Relaxed structures: InGaS3

In InGaS3, one In atom in 6 was replaced by Nb or Ir. All runs used one cell of 30 atoms, in which the atoms and the lattice relaxed.

InGaS3 (P61), relaxed in r2SCAN+D3(BJ):
{"group": "P6_1", "cell": {"a": 6.712, "c": 17.917}, "sites": [["Ga", "6a", 0.0126, 0.3287, 0.6393], ["In", "6a", 0.0063, 0.3343, 0.0002], ["S", "6a", 0.01, 0.7137, 0.011], ["S", "6a", 0.0278, 0.6564, 0.3518], ["S", "6a", 0.046, 0.3691, 0.15]]}

Nb substituting for In in InGaS3 (P61), 1 in 6, spin-polarized, relaxed in HSE06:
30
Lattice="6.8051 0.001 0.0072 -3.4016 5.9075 -0.012 0.0191 -0.0261 18.1587" pbc="T T T"
S 4.371 4.056 0.22
S 1.089 5.768 0.396
Ga 4.447 3.9 2.541
S -0.978 2.101 2.556
In 1.198 5.881 3.064
S -1.356 5.852 3.235
S 2.377 3.69 3.414
Ga -1.161 5.796 5.542
S 4.487 0.193 5.729
In 2.305 3.94 6.063
S 1.054 1.729 6.27
S -2.021 3.906 6.419
Ga 1.21 1.868 8.579
S 2.069 3.963 8.736
In -2.264 3.954 9.081
S -0.981 1.764 9.288
S 2.41 0.173 9.454
Ga -1.02 1.974 11.595
S 4.405 3.767 11.763
In 2.252 -0.01 12.121
S 4.788 0.033 12.333
S 1.051 2.164 12.464
Ga 4.583 0.098 14.644
S -1.056 5.682 14.78
In 1.113 1.933 15.116
S 2.389 4.154 15.304
S 5.449 1.952 15.585
Ga 2.218 4.031 17.587
S 1.267 1.972 17.787
Nb 5.655 1.942 18.154

Nb substituting for In in InGaS3 (P61), 1 in 6, spin-polarized, relaxed in PBEsol:
30
Lattice="6.6864 0.0023 0.0076 -3.3411 5.816 -0.0186 0.0201 -0.0456 18.0145" pbc="T T T"
Nb -1.12 1.962 -0.006
S 4.356 4.046 0.221
S 1.048 5.723 0.37
S -0.893 2.083 2.512
Ga 4.369 3.852 2.547
In 1.176 5.795 3.056
S 1.955 0.018 3.228
S 2.287 3.55 3.367
Ga -1.159 5.707 5.508
S 4.42 0.243 5.72
In 2.24 3.861 6.009
S 0.937 1.684 6.224
S -1.963 3.771 6.341
Ga 1.168 1.815 8.525
S 1.976 3.928 8.68
In 4.449 3.864 9.005
S 5.671 1.64 9.214
S 2.434 0.143 9.355
Ga -1.005 1.915 11.504
S 4.264 3.678 11.677
In -1.115 5.776 11.999
S 1.419 5.77 12.224
S 1.084 2.179 12.311
Ga 4.514 0.08 14.548
S -1.052 5.51 14.663
In 1.103 1.903 14.949
S 2.454 4.091 15.163
S 5.315 1.966 15.494
Ga 2.216 3.976 17.43
S 1.266 1.905 17.644

Nb substituting for In in InGaS3 (P61), 1 in 6, spin-polarized, relaxed in r2SCAN:
30
Lattice="6.7698 0.0026 0.005 -3.3826 5.877 -0.012 0.0133 -0.0295 18.0896" pbc="T T T"
S 4.371 4.075 0.218
S 1.069 5.757 0.377
Ga 4.418 3.896 2.539
S -0.952 2.114 2.567
In 1.182 5.866 3.056
S -1.383 5.859 3.219
S 2.342 3.648 3.385
Ga -1.174 5.772 5.521
S 4.447 0.219 5.731
In 2.269 3.917 6.037
S 0.996 1.711 6.243
S -2.01 3.862 6.378
Ga 1.187 1.844 8.547
S 2.023 3.944 8.721
In 4.505 3.917 9.048
S 5.773 1.71 9.252
S 2.416 0.161 9.401
Ga -1.015 1.944 11.55
S 4.36 3.722 11.735
In -1.135 5.848 12.06
S 4.792 -0.005 12.279
S 1.062 2.168 12.393
Ga 4.575 0.091 14.586
S -1.037 5.62 14.741
In 1.121 1.923 15.046
S 2.426 4.139 15.239
S 5.41 1.963 15.515
Ga 2.219 4.024 17.515
S 1.28 1.96 17.739
Nb 5.633 1.95 18.084

Nb substituting for In in InGaS3 (P61), 1 in 6, spin-polarized, relaxed in r2SCAN+D3(BJ):
30
Lattice="6.7018 0.0033 0.0046 -3.348 5.8147 -0.0105 0.0122 -0.0254 17.9432" pbc="T T T"
S -2.34 4.082 0.206
S 1.028 5.708 0.355
Ga 4.378 3.878 2.521
S -0.912 2.113 2.563
In 4.512 0.013 3.036
S 1.96 0.034 3.198
S 2.299 3.606 3.337
Ga -1.177 5.728 5.481
S 4.4 0.257 5.699
In 2.226 3.887 5.985
S 0.935 1.705 6.186
S -1.993 3.803 6.31
Ga 1.155 1.823 8.483
S 1.971 3.922 8.668
In 4.442 3.864 8.974
S 5.683 1.655 9.173
S 2.408 0.149 9.31
Ga -1.01 1.905 11.464
S 4.285 3.665 11.66
In -1.119 5.765 11.964
S 1.413 5.762 12.164
S 1.069 2.154 12.281
Ga 4.546 0.075 14.473
S -1.021 5.524 14.645
In 1.135 1.895 14.93
S 2.454 4.087 15.114
S 5.361 1.966 15.374
Ga 2.215 3.989 17.381
S 1.305 1.92 17.619
Nb -1.111 1.945 17.932

Ir substituting for In in InGaS3 (P61), 1 in 6, relaxed in HSE06:
30
Lattice="6.63 -0.0625 0.0489 -3.3724 6.0633 -0.0079 0.1304 0.0493 17.9714" pbc="T T T"
S -2.175 4.221 0.068
S 1.339 5.859 0.396
S -0.986 2.201 2.3
Ga 4.359 4.02 2.434
In 1.229 5.984 3.003
S -1.309 6.017 3.173
S 2.319 3.749 3.355
Ga -1.082 5.978 5.48
S 4.543 0.177 5.642
In 2.288 4.011 5.991
S 1.101 1.756 6.196
S -1.876 4.061 6.354
Ga 1.187 1.917 8.506
S 1.978 4.042 8.651
In -2.193 4.123 9.016
S 5.628 1.811 9.259
S 2.369 0.226 9.414
Ga -0.996 2.1 11.516
S 4.272 3.848 11.718
In 2.191 0.013 12.087
S 4.706 0.085 12.336
S 1.071 2.243 12.39
Ga 4.477 0.076 14.666
S -1.142 5.872 14.738
In 1.078 2.029 15.026
S 2.338 4.253 15.162
S 5.244 1.995 15.609
Ga 2.318 4.037 17.456
S 1.124 2.041 17.683
Ir 5.474 2.026 17.999

Ir substituting for In in InGaS3 (P61), 1 in 6, relaxed in PBEsol:
30
Lattice="6.5356 -0.0307 0.038 -3.2967 5.9293 0.0009 0.1005 0.0588 17.8201" pbc="T T T"
S -2.085 4.199 0.09
S 1.238 5.789 0.341
S -0.916 2.163 2.279
Ga 4.294 3.983 2.444
In 1.188 5.89 2.967
S 1.948 0.053 3.156
S 2.24 3.63 3.304
Ga -1.082 5.877 5.455
S 4.458 0.273 5.599
In 2.233 3.955 5.938
S 0.978 1.746 6.149
S -1.831 3.923 6.289
Ga 1.15 1.892 8.453
S 1.898 4.031 8.598
In 4.36 3.996 8.981
S 5.503 1.725 9.171
S 2.396 0.22 9.307
Ga -0.984 2.037 11.431
S 4.155 3.784 11.636
In -1.121 5.935 11.976
S 4.692 0.031 12.225
S 1.097 2.261 12.254
Ga 4.442 0.084 14.55
S -1.091 5.678 14.634
In 1.093 1.996 14.884
S 2.433 4.17 15.03
S 5.156 2.046 15.462
Ga 2.308 3.975 17.323
S 1.127 1.962 17.544
Ir 5.391 2.05 17.826

Ir substituting for In in InGaS3 (P61), 1 in 6, relaxed in r2SCAN:
30
Lattice="6.6098 -0.0567 0.0456 -3.3573 6.0256 -0.0062 0.1216 0.0492 17.9006" pbc="T T T"
S -2.166 4.229 0.078
S 1.31 5.846 0.372
S -0.961 2.216 2.314
Ga 4.338 4.021 2.439
In 1.215 5.968 2.988
S 2.022 -0.002 3.164
S 2.293 3.712 3.33
Ga -1.095 5.951 5.461
S 4.508 0.212 5.638
In 2.26 3.995 5.969
S 1.054 1.745 6.169
S -1.869 4.017 6.313
Ga 1.17 1.9 8.474
S 1.944 4.028 8.639
In -2.194 4.081 8.978
S 5.596 1.76 9.21
S 2.38 0.219 9.358
Ga -0.989 2.066 11.467
S 4.248 3.804 11.687
In -1.161 6.024 12.026
S 4.722 0.05 12.278
S 1.083 2.245 12.318
Ga 4.48 0.075 14.606
S -1.116 5.806 14.692
In 1.088 2.015 14.956
S 2.37 4.232 15.104
S 5.222 2.016 15.53
Ga 2.307 4.013 17.395
S 1.14 2.002 17.624
Ir 5.463 2.047 17.927

Ir substituting for In in InGaS3 (P61), 1 in 6, relaxed in r2SCAN+D3(BJ):
30
Lattice="6.5517 -0.0553 0.043 -3.3271 5.9546 -0.0022 0.1146 0.0572 17.7651" pbc="T T T"
S -2.121 4.23 0.08
S 1.267 5.785 0.35
S -0.928 2.213 2.311
Ga 4.3 4.003 2.429
In 1.19 5.92 2.96
S 1.979 0.058 3.135
S 2.252 3.665 3.292
Ga -1.1 5.902 5.427
S 4.462 0.255 5.605
In 2.22 3.967 5.924
S 0.996 1.743 6.12
S -1.857 3.953 6.25
Ga 1.142 1.883 8.418
S 1.897 4.011 8.593
In 4.361 3.968 8.953
S 5.518 1.704 9.134
S 2.377 0.211 9.271
Ga -0.987 2.022 11.385
S 4.181 3.743 11.615
In -1.145 5.936 11.937
S 4.699 0.001 12.18
S 1.087 2.23 12.211
Ga 4.456 0.063 14.501
S -1.101 5.702 14.599
In 1.098 1.982 14.843
S 2.394 4.172 14.993
S 5.179 2.02 15.394
Ga 2.3 3.965 17.279
S 1.154 1.951 17.508
Ir 5.421 2.057 17.787
